Relaxed structures: Pm-3m KZnF3(100) on Fm-3m CaF2(110)

4 cells of KZnF3(100) on 3 of CaF2(110), with [011] along [001]; the film is strained by +0.9% and −4.9% in the plane and +1.8% along its normal. The learned potential PET-MAD placed the film on the substrate, for up to three pairs of terminations. DFT then relaxed up to 6 Å on each side of the interface, with the rest of the substrate held and the rest of the film rigid, and the same atoms of each slab alone.

The interface (30 Ca, 120 F, 20 K and 20 Zn atoms), relaxed in r2SCAN+rVV10:
190
Lattice="0 5.4269 0 -11.5121 0 0 0 0 51.2" pbc="T T F"
F -11.509 1.426 6.548
F -7.672 1.426 6.548
F -3.835 1.426 6.548
F -11.509 4 6.556
F -7.671 4 6.556
F -3.834 4 6.556
Ca -9.591 2.713 6.735
Ca -5.753 2.713 6.735
Ca -1.916 2.713 6.735
Ca -11.511 0 8.407
Ca -7.673 0 8.407
Ca -3.836 0 8.407
F -9.591 1.349 8.51
F -5.754 1.349 8.51
F -1.917 1.349 8.51
F -9.591 4.078 8.511
F -5.754 4.078 8.511
F -1.916 4.078 8.511
F -11.511 1.355 10.393
F -7.673 1.355 10.393
F -3.836 1.355 10.393
Ca -9.593 2.713 10.429
Ca -5.755 2.713 10.429
Ca -1.918 2.713 10.429
F -7.674 4.071 10.394
F -3.836 4.071 10.394
F 0.001 4.071 10.394
Ca -7.675 0 12.323
Ca -3.837 0 12.323
Ca 0 0 12.323
F -9.593 1.357 12.323
F -5.756 1.357 12.323
F -1.919 1.357 12.323
F -9.593 4.07 12.323
F -5.756 4.07 12.323
F -1.919 4.07 12.323
F -7.675 1.357 14.242
F -3.837 1.357 14.242
F 0 1.357 14.242
Ca -9.593 2.713 14.242
Ca -5.756 2.713 14.242
Ca -1.919 2.713 14.242
F -7.675 4.07 14.242
F -3.837 4.07 14.242
F 0 4.07 14.242
Ca -7.675 0 16.161
Ca -3.837 0 16.161
Ca 0 0 16.161
F -9.593 1.357 16.161
F -5.756 1.357 16.161
F -1.919 1.357 16.161
F -9.593 4.07 16.161
F -5.756 4.07 16.161
F -1.919 4.07 16.161
F -7.675 1.357 18.079
F -3.837 1.357 18.079
F 0 1.357 18.079
Ca -9.593 2.713 18.079
Ca -5.756 2.713 18.079
Ca -1.919 2.713 18.079
F -7.675 4.07 18.079
F -3.837 4.07 18.079
F 0 4.07 18.079
Ca -7.684 0.006 19.968
Ca -3.831 0.007 19.971
F -9.58 1.344 20.006
F -1.939 1.346 20.006
F -5.755 1.365 19.97
F -9.65 4.049 20.02
F -5.755 4.09 19.995
F -1.867 4.051 20.021
Ca -0.003 5.42 20.004
F -7.749 4.087 21.842
F -0.011 1.299 21.877
F -7.602 1.406 21.874
F -3.914 1.412 21.885
Ca -5.759 2.795 21.921
F -3.765 4.098 21.855
Ca -9.594 2.649 21.981
Ca -1.927 2.657 21.985
F -0.004 3.986 22.108
F -5.758 4.254 23.609
Ca -7.648 0.048 23.664
Ca -3.878 0.065 23.682
F -9.652 1.13 23.659
F -1.866 1.16 23.688
Ca -0.015 5.299 23.889
F -5.776 1.446 24.016
F -9.285 3.916 24.085
F -2.225 3.946 24.102
F -7.373 0.034 25.943
F -4.257 0.006 25.948
F -10.325 5.335 26.036
Zn -5.794 1.444 26.059
Zn -8.794 3.982 26.116
Zn -2.801 3.984 26.138
F -1.38 5.41 26.139
F -7.269 2.743 26.229
F -4.287 2.71 26.211
Zn -0.048 1.362 26.491
F -10.141 2.628 26.466
F -1.404 2.692 26.516
F -5.791 1.278 28.122
K -5.787 4.058 28.105
K -2.982 1.346 28.222
K -8.594 1.361 28.222
F -2.946 4.138 28.217
F -8.694 4.159 28.195
F -11.51 1.217 28.41
K -0.026 4.034 28.358
F -7.207 2.722 30.214
F -4.36 2.69 30.238
F -7.238 0.009 30.278
Zn -5.796 1.343 30.256
F -10.08 2.687 30.293
F -1.483 2.707 30.285
Zn -8.661 4.066 30.268
Zn -2.932 4.062 30.272
F -4.384 5.407 30.29
Zn -0.038 1.337 30.374
F -10.108 5.392 30.379
F -1.505 5.417 30.352
K -8.675 1.344 32.342
F -5.797 1.344 32.342
K -2.919 1.344 32.342
F -0.041 1.344 32.342
F -8.675 4.058 32.342
K -5.797 4.058 32.342
F -2.919 4.058 32.342
K -0.041 4.058 32.342
Zn -5.797 1.344 34.396
Zn -0.041 1.344 34.396
F -10.114 2.701 34.396
F -7.236 2.701 34.396
F -4.358 2.701 34.396
F -1.48 2.701 34.396
Zn -8.675 4.058 34.396
Zn -2.919 4.058 34.396
F -10.114 5.414 34.396
F -7.236 5.414 34.396
F -4.358 5.414 34.396
F -1.48 5.414 34.396
K -8.675 1.344 36.451
F -5.797 1.344 36.451
K -2.919 1.344 36.451
F -0.041 1.344 36.451
F -8.675 4.058 36.451
K -5.797 4.058 36.451
F -2.919 4.058 36.451
K -0.041 4.058 36.451
Zn -5.797 1.344 38.505
Zn -0.041 1.344 38.505
F -10.114 2.701 38.505
F -7.236 2.701 38.505
F -4.358 2.701 38.505
F -1.48 2.701 38.505
Zn -8.675 4.058 38.505
Zn -2.919 4.058 38.505
F -10.114 5.414 38.505
F -7.236 5.414 38.505
F -4.358 5.414 38.505
F -1.48 5.414 38.505
K -8.677 1.343 40.527
K -2.921 1.343 40.527
K -5.799 4.056 40.527
K -0.043 4.056 40.527
F -5.797 1.345 40.552
F -0.041 1.345 40.552
F -8.675 4.058 40.552
F -2.919 4.058 40.552
Zn -5.799 1.345 42.615
Zn -0.043 1.345 42.615
F -10.114 2.701 42.575
F -7.236 2.702 42.575
F -4.358 2.701 42.575
F -1.48 2.702 42.575
Zn -8.677 4.058 42.615
Zn -2.921 4.058 42.615
F -10.114 5.415 42.575
F -7.236 5.414 42.575
F -4.358 5.415 42.575
F -1.48 5.414 42.575
K -8.675 1.347 44.502
K -2.919 1.347 44.502
K -5.797 4.061 44.502
K -0.041 4.061 44.502
F -5.8 1.346 44.641
F -0.044 1.346 44.641
F -8.678 4.059 44.641
F -2.922 4.059 44.641

The strained slab of Pm-3m KZnF3(100) alone (60 F, 20 K and 20 Zn atoms), relaxed in r2SCAN+rVV10:
100
Lattice="0 5.4269 0 -11.5121 0 0 0 0 32" pbc="T T F"
Zn -5.803 1.349 6.848
Zn -0.047 1.349 6.848
F -10.12 2.706 6.76
F -7.242 2.706 6.76
F -4.364 2.706 6.76
F -1.485 2.706 6.76
Zn -8.681 4.062 6.848
Zn -2.925 4.062 6.848
F -10.12 5.419 6.76
F -7.242 5.419 6.76
F -4.363 5.419 6.76
F -1.486 5.419 6.76
K -8.68 1.348 8.792
K -2.924 1.348 8.792
K -5.802 4.062 8.792
K -0.046 4.062 8.792
F -5.803 1.348 8.851
F -0.046 1.348 8.851
F -8.681 4.061 8.851
F -2.925 4.061 8.851
Zn -5.802 1.347 10.899
Zn -0.045 1.347 10.899
F -10.119 2.704 10.886
F -7.24 2.704 10.886
F -4.363 2.704 10.886
F -1.484 2.704 10.886
Zn -8.68 4.061 10.899
Zn -2.924 4.061 10.899
F -10.118 5.417 10.886
F -7.241 5.418 10.886
F -4.362 5.417 10.886
F -1.485 5.418 10.886
K -8.679 1.347 12.937
F -5.801 1.347 12.937
K -2.923 1.347 12.937
F -0.045 1.347 12.937
F -8.679 4.06 12.937
K -5.801 4.06 12.937
F -2.923 4.06 12.937
K -0.045 4.06 12.937
Zn -5.801 1.347 14.991
Zn -0.045 1.347 14.991
F -10.118 2.703 14.991
F -7.24 2.703 14.991
F -4.362 2.703 14.991
F -1.484 2.703 14.991
Zn -8.679 4.06 14.991
Zn -2.923 4.06 14.991
F -10.118 5.417 14.991
F -7.24 5.417 14.991
F -4.362 5.417 14.991
F -1.484 5.417 14.991
K -8.679 1.347 17.046
F -5.801 1.347 17.046
K -2.923 1.347 17.046
F -0.045 1.347 17.046
F -8.679 4.06 17.046
K -5.801 4.06 17.046
F -2.923 4.06 17.046
K -0.045 4.06 17.046
Zn -5.801 1.347 19.1
Zn -0.045 1.347 19.1
F -10.118 2.703 19.1
F -7.24 2.703 19.1
F -4.362 2.703 19.1
F -1.484 2.703 19.1
Zn -8.679 4.06 19.1
Zn -2.923 4.06 19.1
F -10.118 5.417 19.1
F -7.24 5.417 19.1
F -4.362 5.417 19.1
F -1.484 5.417 19.1
K -8.681 1.345 21.122
F -5.801 1.347 21.147
K -2.925 1.345 21.122
F -0.045 1.347 21.147
F -8.679 4.061 21.147
K -5.803 4.059 21.122
F -2.923 4.061 21.147
K -0.047 4.059 21.122
Zn -5.803 1.347 23.21
Zn -0.047 1.347 23.21
F -10.118 2.703 23.17
F -7.24 2.704 23.17
F -4.362 2.703 23.17
F -1.484 2.704 23.17
Zn -8.681 4.06 23.21
Zn -2.925 4.06 23.21
F -10.118 5.418 23.17
F -7.24 5.416 23.17
F -4.362 5.418 23.17
F -1.484 5.416 23.17
K -8.679 1.349 25.097
K -2.923 1.349 25.097
K -5.801 4.063 25.097
K -0.045 4.063 25.097
F -5.804 1.348 25.236
F -0.048 1.348 25.236
F -8.682 4.062 25.236
F -2.926 4.062 25.236

The interface (30 Ca, 120 F, 20 K and 20 Zn atoms), relaxed in r2SCAN+rVV10:
190
Lattice="0 5.4269 0 -11.5121 0 0 0 0 51.2" pbc="T T F"
F -11.509 1.426 6.518
F -7.672 1.426 6.518
F -3.835 1.426 6.518
F -11.509 4 6.526
F -7.671 4 6.526
F -3.834 4 6.526
Ca -9.591 2.713 6.706
Ca -5.753 2.713 6.706
Ca -1.916 2.713 6.706
Ca -11.511 0 8.377
Ca -7.673 0 8.377
Ca -3.836 0 8.377
F -9.591 1.349 8.48
F -5.754 1.349 8.48
F -1.917 1.349 8.48
F -9.591 4.078 8.482
F -5.754 4.078 8.482
F -1.916 4.078 8.482
F -11.511 1.355 10.364
F -7.673 1.355 10.364
F -3.836 1.355 10.364
Ca -9.593 2.713 10.4
Ca -5.755 2.713 10.4
Ca -1.918 2.713 10.4
F -7.674 4.071 10.365
F -3.836 4.071 10.365
F 0.001 4.071 10.365
Ca -7.675 0 12.294
Ca -3.837 0 12.294
Ca 0 0 12.294
F -9.593 1.357 12.294
F -5.756 1.357 12.294
F -1.919 1.357 12.294
F -9.593 4.07 12.294
F -5.756 4.07 12.294
F -1.919 4.07 12.294
F -7.675 1.357 14.213
F -3.837 1.357 14.213
F 0 1.357 14.213
Ca -9.593 2.713 14.213
Ca -5.756 2.713 14.213
Ca -1.919 2.713 14.213
F -7.675 4.07 14.213
F -3.837 4.07 14.213
F 0 4.07 14.213
Ca -7.675 0 16.131
Ca -3.837 0 16.131
Ca 0 0 16.131
F -9.593 1.357 16.131
F -5.756 1.357 16.131
F -1.919 1.357 16.131
F -9.593 4.07 16.131
F -5.756 4.07 16.131
F -1.919 4.07 16.131
F -7.675 1.357 18.05
F -3.837 1.357 18.05
F 0 1.357 18.05
Ca -9.593 2.713 18.05
Ca -5.756 2.713 18.05
Ca -1.919 2.713 18.05
F -7.675 4.07 18.05
F -3.837 4.07 18.05
F 0 4.07 18.05
Ca -7.677 0 19.894
Ca -3.819 0.003 19.973
Ca -0.019 0.003 19.972
F -9.613 1.355 19.962
F -5.738 1.354 19.961
F -1.919 1.367 20.002
F -9.611 4.075 19.961
F -5.74 4.076 19.96
F -1.92 4.068 20
F -7.679 1.373 21.766
F -7.678 4.04 21.766
F -11.501 1.373 21.913
F -3.85 1.37 21.914
Ca -9.608 2.715 21.917
Ca -5.744 2.715 21.907
F -11.498 4.076 21.907
F -3.854 4.077 21.911
Ca -1.921 2.729 22.029
Ca -7.674 5.415 23.473
Ca -11.465 0.02 23.752
Ca -3.902 0.019 23.76
F -9.515 1.325 23.805
F -5.841 1.331 23.785
F -9.545 4.116 23.797
F -5.816 4.11 23.783
F -1.915 4.183 23.839
F -1.918 1.301 23.868
F -10.898 0.069 26.067
F -4.57 0.068 26.063
K -10.561 2.787 26.116
K -4.99 2.786 26.11
F -7.789 2.834 26.231
F -2.078 2.814 26.341
K -7.848 0.119 26.479
K -1.995 0.097 26.485
Zn -10.69 0.094 28.238
Zn -4.869 0.093 28.212
F -9.241 1.446 28.204
F -6.319 1.442 28.166
Zn -7.775 2.817 28.213
F -9.241 4.182 28.213
F -6.332 4.196 28.179
F -0.556 1.462 28.322
Zn -2.033 2.809 28.267
F -0.57 4.167 28.342
F -3.479 1.442 28.367
F -3.487 4.163 28.379
F -10.608 0.101 30.305
K -7.775 0.098 30.325
F -4.98 0.1 30.301
K -2.029 0.096 30.338
K -10.667 2.812 30.302
F -7.772 2.809 30.251
K -4.9 2.81 30.301
F -2.011 2.806 30.316
Zn -10.661 0.098 32.339
Zn -4.905 0.098 32.339
F -9.222 1.455 32.339
F -6.344 1.455 32.339
F -3.466 1.455 32.339
F -0.588 1.455 32.339
Zn -7.783 2.811 32.339
Zn -2.027 2.811 32.339
F -9.222 4.168 32.339
F -6.344 4.168 32.339
F -3.466 4.168 32.339
F -0.588 4.168 32.339
F -10.661 0.098 34.393
K -7.783 0.098 34.393
F -4.905 0.098 34.393
K -2.027 0.098 34.393
K -10.661 2.811 34.393
F -7.783 2.811 34.393
K -4.905 2.811 34.393
F -2.027 2.811 34.393
Zn -10.661 0.098 36.448
Zn -4.905 0.098 36.448
F -9.222 1.455 36.448
F -6.344 1.455 36.448
F -3.466 1.455 36.448
F -0.588 1.455 36.448
Zn -7.783 2.811 36.448
Zn -2.027 2.811 36.448
F -9.222 4.168 36.448
F -6.344 4.168 36.448
F -3.466 4.168 36.448
F -0.588 4.168 36.448
F -10.661 0.098 38.502
K -7.783 0.098 38.502
F -4.905 0.098 38.502
K -2.027 0.098 38.502
K -10.661 2.811 38.502
F -7.783 2.811 38.502
K -4.905 2.811 38.502
F -2.027 2.811 38.502
Zn -10.662 0.099 40.543
Zn -4.906 0.099 40.543
F -9.222 1.455 40.549
F -6.345 1.456 40.549
F -3.465 1.455 40.549
F -0.589 1.456 40.549
Zn -7.784 2.812 40.543
Zn -2.028 2.812 40.543
F -9.223 4.17 40.549
F -6.344 4.169 40.549
F -3.467 4.17 40.549
F -0.588 4.169 40.549
F -10.662 0.099 42.587
K -7.787 0.099 42.646
F -4.906 0.099 42.587
K -2.03 0.099 42.646
K -10.665 2.813 42.646
F -7.784 2.812 42.587
K -4.909 2.813 42.646
F -2.028 2.812 42.587
Zn -10.664 0.101 44.597
Zn -4.907 0.101 44.597
Zn -7.785 2.814 44.597
Zn -2.03 2.814 44.597
F -9.225 1.459 44.675
F -6.347 1.458 44.675
F -3.469 1.459 44.675
F -0.591 1.458 44.675
F -9.225 4.171 44.675
F -6.347 4.172 44.675
F -3.469 4.171 44.675
F -0.591 4.172 44.675

The strained slab of Pm-3m KZnF3(100) alone (60 F, 20 K and 20 Zn atoms), relaxed in r2SCAN+rVV10:
100
Lattice="0 5.4269 0 -11.5121 0 0 0 0 32" pbc="T T F"
F -10.667 0.103 6.765
F -4.911 0.103 6.765
F -7.789 2.817 6.765
F -2.033 2.817 6.765
K -7.787 0.104 6.903
K -2.031 0.104 6.903
K -10.665 2.818 6.903
K -4.909 2.818 6.903
Zn -10.666 0.102 8.79
Zn -4.91 0.102 8.79
F -9.225 1.459 8.829
F -6.348 1.459 8.828
F -3.469 1.458 8.829
F -0.592 1.459 8.828
Zn -7.788 2.816 8.79
Zn -2.032 2.816 8.79
F -9.226 4.173 8.828
F -6.347 4.172 8.829
F -3.47 4.173 8.828
F -0.591 4.172 8.829
F -10.665 0.102 10.852
K -7.786 0.102 10.876
F -4.909 0.102 10.852
K -2.03 0.102 10.876
K -10.664 2.815 10.876
F -7.787 2.816 10.852
K -4.908 2.815 10.876
F -2.031 2.816 10.852
Zn -10.664 0.102 12.899
Zn -4.908 0.102 12.899
F -9.225 1.458 12.899
F -6.347 1.458 12.899
F -3.469 1.458 12.899
F -0.591 1.458 12.899
Zn -7.786 2.815 12.899
Zn -2.03 2.815 12.899
F -9.225 4.172 12.899
F -6.347 4.172 12.899
F -3.469 4.172 12.899
F -0.591 4.172 12.899
F -10.664 0.102 14.954
K -7.786 0.102 14.954
F -4.908 0.102 14.954
K -2.03 0.102 14.954
K -10.664 2.815 14.954
F -7.786 2.815 14.954
K -4.908 2.815 14.954
F -2.03 2.815 14.954
Zn -10.664 0.102 17.008
Zn -4.908 0.102 17.008
F -9.225 1.458 17.008
F -6.347 1.458 17.008
F -3.469 1.458 17.008
F -0.591 1.458 17.008
Zn -7.786 2.815 17.008
Zn -2.03 2.815 17.008
F -9.225 4.172 17.008
F -6.347 4.172 17.008
F -3.469 4.172 17.008
F -0.591 4.172 17.008
F -10.664 0.102 19.063
K -7.786 0.102 19.063
F -4.908 0.102 19.063
K -2.03 0.102 19.063
K -10.664 2.815 19.063
F -7.786 2.815 19.063
K -4.908 2.815 19.063
F -2.03 2.815 19.063
Zn -10.665 0.102 21.103
Zn -4.909 0.102 21.103
F -9.225 1.459 21.11
F -6.348 1.46 21.109
F -3.468 1.459 21.11
F -0.592 1.46 21.109
Zn -7.787 2.816 21.103
Zn -2.031 2.816 21.103
F -9.226 4.173 21.109
F -6.347 4.173 21.11
F -3.47 4.173 21.109
F -0.591 4.173 21.11
F -10.665 0.102 23.148
F -4.909 0.102 23.148
F -7.787 2.816 23.148
F -2.031 2.816 23.148
K -7.79 0.103 23.206
K -2.034 0.103 23.206
K -10.668 2.816 23.206
K -4.911 2.816 23.206
Zn -10.666 0.104 25.157
Zn -4.91 0.104 25.157
F -9.228 1.462 25.235
F -6.35 1.462 25.235
F -3.472 1.462 25.235
F -0.594 1.462 25.235
Zn -7.788 2.818 25.157
Zn -2.033 2.818 25.157
F -9.228 4.175 25.235
F -6.35 4.176 25.235
F -3.472 4.175 25.235
F -0.594 4.176 25.235
